Crystal record: Cs4Rb2OTe2 (C2/m)

This crystal was modelled from K6OPo2 (P-3m1; itself a constructed crystal) by replacing K by Cs, then replacing Po by Te, then replacing 33.3% of the Cs by Rb in an ordered pattern.

How was it computed?
r2SCAN: meta-GGA DFT (our DFT code), gave the structure
HSE06: hybrid DFT (VASP), at the r2SCAN geometry
PBEsol: plane-wave DFT (our DFT code), relaxed for itself

Computing times, on virtual CPUs of a shared AMD EPYC server
Method | k-points | One run
r2SCAN (our DFT code) | 4×4×4 | 59 s on 1 CPU
PBEsol (our DFT code) | 4×4×4 | 40 s on 1 CPU
r2SCAN+D3(BJ)-ATM (our DFT code) | 4×4×4 | 43 s on 1 CPU
HSE06 (VASP) | 2×2×2 | not given
One run is the wall time to compute the 9-atom cell from scratch, at fixed geometry with those k-points, plus any analysis of its bands, orbitals and charges, which differs between methods.

Spin-orbit coupling is left out of the properties listed below, though the crystal holds Te.

What does the calculation predict?
Property | r2SCAN | HSE06 | PBEsol
Band gap (eV) | 2.02 | 2.57 | 1.69
Formation energy (eV/atom) | −1.218 | n/a | −1.050
Volume per atom (Å³) | 41.16 | n/a | 39.19
Mean static permittivity | 10.3 | n/a | 11.5
Bulk modulus (GPa) | n/a | n/a | 15
Harmonic-mean electron mass (m_e) | 0.344 | n/a | 0.278

In r2SCAN the gap is nearly direct; the valence edge is mainly O p.

What is known of its stability?
At 0 K, r2SCAN finds no imaginary vibration at the zone centre. Its r2SCAN energy of mixing from Cs6OTe2 and Rb6OTe2 in the P-3m1 structure is +6 meV/atom.

Where are the atoms?
The crystal is monoclinic (C2/m). Its primitive cell in extended XYZ format, in Å:
9
Lattice="8.1282 0.0083 -0.1338 -4.0569 7.0268 0 -0.1072 -0.0619 6.4846" pbc="T T T"
O 0 0 0
Rb 2.108 1.217 1.396
Rb 1.856 5.756 4.955
Cs 6.058 1.205 1.382
Cs -2.094 5.769 4.969
Cs 4.072 4.644 1.382
Cs -0.108 2.329 4.969
Te 3.904 2.254 4.751
Te 0.06 4.719 1.6